Relaxed surfaces of V2S3 (P21/m)

Miller indices refer to the conventional cell with roughly a = 6.0 Å, b = 3.2 Å, c = 8.4 Å, beta = 103.4°. A slab's termination, or an adsorbate's site, needn't be the most stable one. Unless it was free, the lattice is the bulk crystal's, which may come from another functional.

A (11-1) slab (48 S and 32 V atoms), relaxed in r2SCAN:
80
Lattice="9.2408 0 0 3.9794 12.7915 0 0 0 25.9142" pbc="T T F"
S 10.095 5.084 7.277
S 7.465 11.48 7.277
S 2.482 1.769 7.397
S 9.092 8.165 7.397
V 7.965 5.984 8.107
V 5.334 12.38 8.107
S 8.491 0.434 8.236
S 5.86 6.83 8.236
V 2.236 3.82 8.619
S 7.259 3.782 8.568
S 4.628 10.178 8.568
V 8.847 10.216 8.619
V 3.886 0.483 8.774
V 10.496 6.879 8.774
V 5.448 4.923 9.3
V 12.058 11.319 9.3
S 3.095 5.748 9.685
S 9.705 12.143 9.685
S 4.226 2.685 9.863
S 10.836 9.081 9.863
S 10.051 3.085 10.221
S 7.42 9.481 10.221
S 8.88 6.34 10.311
S 6.249 12.735 10.311
V 7.86 4.027 10.884
V 5.229 10.423 10.884
V 10.705 5.061 11.381
V 8.074 11.457 11.381
S 7.24 1.881 11.512
S 5.958 5.161 11.513
S 4.609 8.276 11.512
S 12.568 11.557 11.513
V 2.487 2.115 11.595
V 9.097 8.511 11.595
V 5.335 2.972 12.145
V 11.945 9.368 12.145
S 4.205 0.776 12.775
S 3.101 3.998 12.775
S 10.815 7.172 12.775
S 9.711 10.394 12.775
S 0.878 1.241 13.14
S 9.015 4.463 13.139
S 7.488 7.636 13.14
S 6.385 10.859 13.139
V 7.885 2.267 13.769
V 5.254 8.663 13.769
V 1.492 3.124 14.319
V 8.102 9.519 14.319
S 7.262 0.078 14.401
S 5.981 3.358 14.402
S 4.632 6.473 14.401
S 3.35 9.754 14.402
V 2.516 0.177 14.533
V 9.126 6.573 14.533
V 5.36 1.211 15.03
V 2.729 7.607 15.03
S 1.709 5.295 15.603
S 8.32 11.691 15.603
S 3.169 2.154 15.694
S 9.779 8.55 15.694
S 8.994 2.554 16.051
S 6.363 8.95 16.051
S 7.494 5.887 16.23
S 4.864 12.283 16.23
V 7.773 0.315 16.614
V 5.142 6.711 16.614
V 9.334 4.756 17.141
V 6.704 11.151 17.141
V 1.743 1.419 17.295
S 5.962 1.456 17.346
V 8.353 7.814 17.295
S 3.331 7.852 17.346
S 4.729 4.804 17.678
S 11.339 11.2 17.678
V 2.625 5.65 17.807
V 9.235 12.046 17.807
S 1.497 3.47 18.517
S 8.107 9.866 18.517
S 3.125 0.155 18.638
S 9.735 6.55 18.638

A (011) slab (48 S and 32 V atoms), relaxed in r2SCAN:
80
Lattice="9.8727 0 0 4.9479 10.8971 0 0 0 26.767" pbc="T T F"
S 3.694 2.123 7.207
S 11.104 7.572 7.207
S 10.096 1.592 7.524
S 7.633 7.04 7.524
S 6.851 0.809 7.881
S 4.388 6.258 7.881
V 3.747 4.146 8.164
V 11.157 9.594 8.164
V 2.092 0.614 8.371
V 9.503 6.062 8.371
S 11.495 4.523 8.811
S 9.033 9.971 8.811
V 9.033 0.232 8.915
V 6.571 5.68 8.915
V 4.819 1.285 9.297
S 8.271 4.259 9.298
V 12.23 6.733 9.297
S 5.809 9.707 9.298
S 5.031 3.716 9.94
S 12.442 9.164 9.94
S 2.562 1.61 10.499
S 9.972 7.059 10.499
S 8.902 1.246 10.946
S 6.44 6.695 10.946
V 2.59 4.073 10.971
V 10.001 9.522 10.971
S 5.698 0.793 11.484
V 8.282 5.381 11.454
S 3.236 6.241 11.484
V 5.819 10.829 11.454
S 10.36 4.063 12.009
S 7.898 9.511 12.009
V 5.318 4.969 12.136
V 12.728 10.417 12.136
V 3.584 0.778 12.613
S 7.133 3.664 12.59
V 10.994 6.227 12.613
S 4.67 9.112 12.59
S 3.643 3.269 13.074
S 11.054 8.717 13.074
S 1.32 1.074 13.693
S 8.731 6.523 13.693
S 7.704 0.679 14.177
V 11.252 3.565 14.154
S 5.242 6.128 14.177
V 8.79 9.013 14.154
V 7.057 4.823 14.631
V 14.467 10.271 14.631
S 4.476 0.28 14.758
S 11.886 5.729 14.758
S 9.138 3.55 15.283
V 4.092 4.411 15.313
S 6.676 8.999 15.283
V 11.503 9.859 15.313
V 2.373 0.27 15.796
S 5.934 3.097 15.821
V 9.784 5.719 15.796
S 13.344 8.545 15.821
S 2.402 2.733 16.268
S 9.813 8.181 16.268
S 9.805 0.627 16.827
S 7.343 6.076 16.827
S 6.565 0.084 17.469
V 10.017 3.058 17.47
S 4.103 5.533 17.469
V 7.555 8.507 17.47
V 5.803 4.111 17.852
V 13.214 9.56 17.852
S 10.751 5.269 17.956
S 8.289 10.717 17.956
V 2.871 3.729 18.396
V 10.282 9.178 18.396
V 1.217 0.197 18.603
V 8.627 5.646 18.603
S 7.986 3.534 18.886
S 5.524 8.982 18.886
S 4.741 2.751 19.243
S 12.151 8.2 19.243
S 1.27 2.22 19.561
S 8.68 7.668 19.561

A (111) slab (48 S and 32 V atoms), relaxed in r2SCAN:
80
Lattice="11.5628 0 0 3.1803 11.0018 0 0 0 28.1373" pbc="T T F"
S 0.798 0.052 7.374
V 14.162 10.563 9.018
V 5.52 10.78 9.056
S 12.344 9.22 9.535
S 4.781 3.646 9.648
S 7.205 1.024 9.676
S 3.064 6.36 9.663
S 6.46 6.778 9.858
S 10.508 1.463 10.067
S 11.824 4.497 10.106
V 9.945 9.759 10.052
S 7.592 10.077 10.127
V 2.547 4.204 10.241
V 12.382 6.754 10.236
V 5.009 1.357 10.32
S 9.913 7.301 10.306
S 4.09 9.54 10.299
S 2.395 1.707 10.424
V 5.01 5.692 11.083
V 8.949 0.192 11.317
V 7.964 6.148 11.449
V 0.442 0.479 11.569
V 12.121 4.686 12.449
S 10.25 9.92 12.4
S 2.977 4.276 12.483
S 12.519 7.062 12.477
S 5.089 1.654 12.576
S 6.447 4.756 12.58
S 4.255 7.389 12.609
V 7.758 10.355 12.611
S 8.366 2.014 12.714
S 9.759 5.144 12.818
V 10.162 7.488 12.789
S 13.61 10.239 12.79
V 2.749 1.834 12.951
S 5.426 10.541 13.015
S 11.874 2.347 13.146
S 7.686 7.907 13.051
V 2.78 6.226 14.01
V 5.782 6.527 14.02
V 6.884 0.786 14.113
V 9.886 1.088 14.123
S 12.354 4.966 14.988
S 10.42 7.774 15.118
S 8.16 10.408 15.082
V 9.916 5.479 15.181
S 2.907 2.169 15.315
S 13.799 8.077 15.344
V 5.683 10.827 15.344
S 4.3 5.299 15.419
V 8.088 7.96 15.522
S 11.591 10.926 15.524
S 6.218 2.557 15.552
S 7.576 5.659 15.557
S 0.147 0.252 15.656
V 12.107 2.627 15.685
S 9.689 3.037 15.65
S 5.596 8.395 15.733
V 12.224 6.835 16.564
V 4.702 1.165 16.684
V 3.717 7.121 16.816
V 7.656 1.621 17.05
S 10.27 5.606 17.709
S 2.753 0.012 17.827
V 7.657 5.956 17.814
S 11.756 8.775 17.834
V 0.283 0.56 17.898
V 10.118 3.11 17.892
S 0.841 2.816 18.028
S 8.254 8.238 18.006
S 2.157 5.85 18.067
V 5.901 8.557 18.081
S 6.205 0.536 18.275
S 9.601 0.953 18.47
S 7.884 3.667 18.485
S 5.461 6.29 18.457
S 3.502 9.095 18.598
V 10.326 7.535 19.078
V 13.247 7.752 19.115
S 11.867 7.261 20.759

A (012) slab (60 S and 40 V atoms, net moment 2 μB), relaxed in r2SCAN:
100
Lattice="11.5628 0 0 -4.2049 11.1946 0 0 0 29.2291" pbc="T T F"
S 0.716 1.451 6.963
S 4.432 2.127 7.679
S 4.971 10.128 7.925
V 11.11 0.084 8.134
V 2.586 0.492 8.161
V 2.697 10.345 8.609
S -3.104 9.855 8.69
S 0.319 10.156 8.799
V 4.235 3.981 8.92
S 2.089 4.506 9.021
S 5.133 6.066 9.143
S 7.287 1.113 9.501
S 8.391 6.59 9.795
V 4.926 1.029 9.916
S 10.615 1.234 9.971
V 2.814 6.478 10.108
S 2.458 1.264 10.44
V 4.847 10.707 10.426
S 0.371 6.924 10.466
S 2.927 8.957 10.547
V 6.852 5.244 10.66
V -3.673 10.832 10.817
S 5.07 3.319 10.917
V -1.628 5.423 10.945
V 0.459 9.313 11.106
V 2.572 3.603 11.175
S 6.311 9.149 11.238
S 8.39 3.689 11.289
S -1.876 9.342 11.633
S 0.207 3.86 11.653
S 5.165 0.167 12.125
S 3.007 5.717 12.249
S 8.456 0.423 12.526
V 2.834 0.2 12.645
S 6.286 6.051 12.684
V 0.651 5.923 12.763
S 0.372 0.557 13.124
V 2.738 9.91 13.111
V 4.804 4.281 13.23
S -1.811 6.2 13.184
V 5.76 10.118 13.321
S 2.876 2.613 13.448
S 0.802 8.303 13.404
V 7.841 4.518 13.456
V 0.419 3.015 13.864
S 4.254 8.402 13.891
V -1.662 8.618 13.861
S 6.336 2.796 14.047
S 9.641 3.002 14.296
S 7.565 8.607 14.299
S 0.916 5.031 14.933
S -1.153 10.633 14.894
S 2.149 10.847 15.189
S 4.228 5.232 15.328
V -1.432 5.009 15.383
V -3.492 10.64 15.351
S 5.599 10.991 15.734
S 7.671 5.358 15.849
V 0.634 9.12 15.773
V 2.725 3.514 15.889
V 3.676 9.357 15.969
S 0.793 1.879 16.082
V 5.745 3.727 16.113
S -1.275 7.44 16.068
V 9.895 2.171 16.495
V 7.814 7.721 16.469
S 2.194 7.618 16.589
S 4.237 2.031 16.715
S 5.452 7.911 16.974
S 7.561 2.38 17.136
S -1.27 4.25 17.594
S -3.301 9.802 17.564
S 0.041 9.992 17.907
S 2.133 4.496 17.966
V 5.89 10.052 18.001
V 7.939 4.457 18.25
V -1.478 8.239 18.29
S 3.384 10.365 18.284
V 0.556 2.822 18.378
V 1.575 8.48 18.597
S 5.474 4.722 18.738
S 10.207 1.175 18.765
V 3.602 2.95 18.805
S 8.096 6.809 18.813
V 5.657 7.187 19.118
S 2.033 1.222 19.244
V 7.736 1.414 19.309
S 0.042 7.107 19.474
S 5.374 1.332 19.763
S 3.358 7.613 20.152
S 6.345 9.199 20.169
V 4.197 9.661 20.23
S 8.116 3.497 20.493
S -0.027 3.788 20.507
V 5.739 3.3 20.65
V 10.054 1.945 21.047
V 1.533 2.376 21.067
S 3.452 3.516 21.317
S 8.287 0.245 21.513
S 0.372 1.025 22.263

A (12-1) slab (48 S and 32 V atoms, net moment 1.1 μB), relaxed in r2SCAN:
80
Lattice="9.2408 0 0 3.9794 11.2869 0 0 0 28.4238" pbc="T T F"
S 8.935 6.822 7.289
S 4.217 9.658 7.858
S 10.033 3.804 8.012
S 9.729 10.821 8.062
V 9.205 8.668 8.49
S 5.802 5.699 8.604
V 7.928 4.886 8.689
S 2.457 0.78 8.933
V 10.488 5.958 8.889
V 11.732 10.151 8.924
S 7.216 2.94 9.742
V 2.172 2.963 9.666
S 11.047 8.148 9.687
S 7.381 8.87 9.75
V 5.25 10.218 10.065
V 5.393 4.231 10.225
S 3.051 5.055 10.24
V 8.135 11.064 10.387
S 12.487 11.285 10.647
S 8.913 5.8 10.67
S 4.262 2.215 11.124
S 4.689 8.176 11.289
V 9.083 8.205 11.257
S 10.035 2.705 11.461
V 11.961 9.231 11.713
V 7.866 3.829 11.855
S 9.719 10.345 12.024
V 10.722 4.872 12.128
S 5.971 5.101 12.207
S 6.388 10.993 12.194
S 10.85 7.289 12.866
S 7.257 1.916 13.036
V 2.469 2.078 12.991
S 7.485 7.913 13.038
V 5.321 3.085 13.269
V 5.238 9.027 13.405
S 3.11 4.225 13.692
V 8.129 10.04 13.805
S 12.545 10.143 13.812
S 8.972 4.769 13.93
S 4.248 1.168 14.493
S 4.655 7.081 14.612
V 9.071 7.184 14.619
S 0.869 1.712 14.732
V 11.962 8.197 15.019
V 7.899 2.852 15.155
V 1.51 3.859 15.432
S 5.963 4.021 15.388
S 9.715 9.311 15.385
S 6.35 9.935 15.558
S 7.249 0.836 16.217
S 10.812 6.231 16.23
V 2.498 1.065 16.295
S 7.481 6.879 16.4
V 5.355 2.108 16.568
V 5.239 7.993 16.711
S 3.185 3.232 16.962
S 3.27 9.048 17.135
V 8.117 9.019 17.166
S 8.958 3.722 17.299
S 4.308 0.137 17.754
S 4.712 5.939 17.777
V 9.065 6.16 18.037
S 0.929 0.882 18.184
V 7.827 1.706 18.199
V 2.709 7.006 18.359
S 6.004 2.997 18.682
S 9.819 8.354 18.674
S 6.152 9.076 18.737
V 1.808 2.974 18.758
S 10.763 5.157 19.491
V 5.468 7.073 19.5
V 6.711 11.266 19.535
V 5.292 1.051 19.734
S 7.419 0.239 19.82
V 7.994 8.556 19.933
S 3.187 2.133 20.411
S 7.471 6.403 20.361
S 3.741 7.566 20.566
S 8.264 10.402 21.135
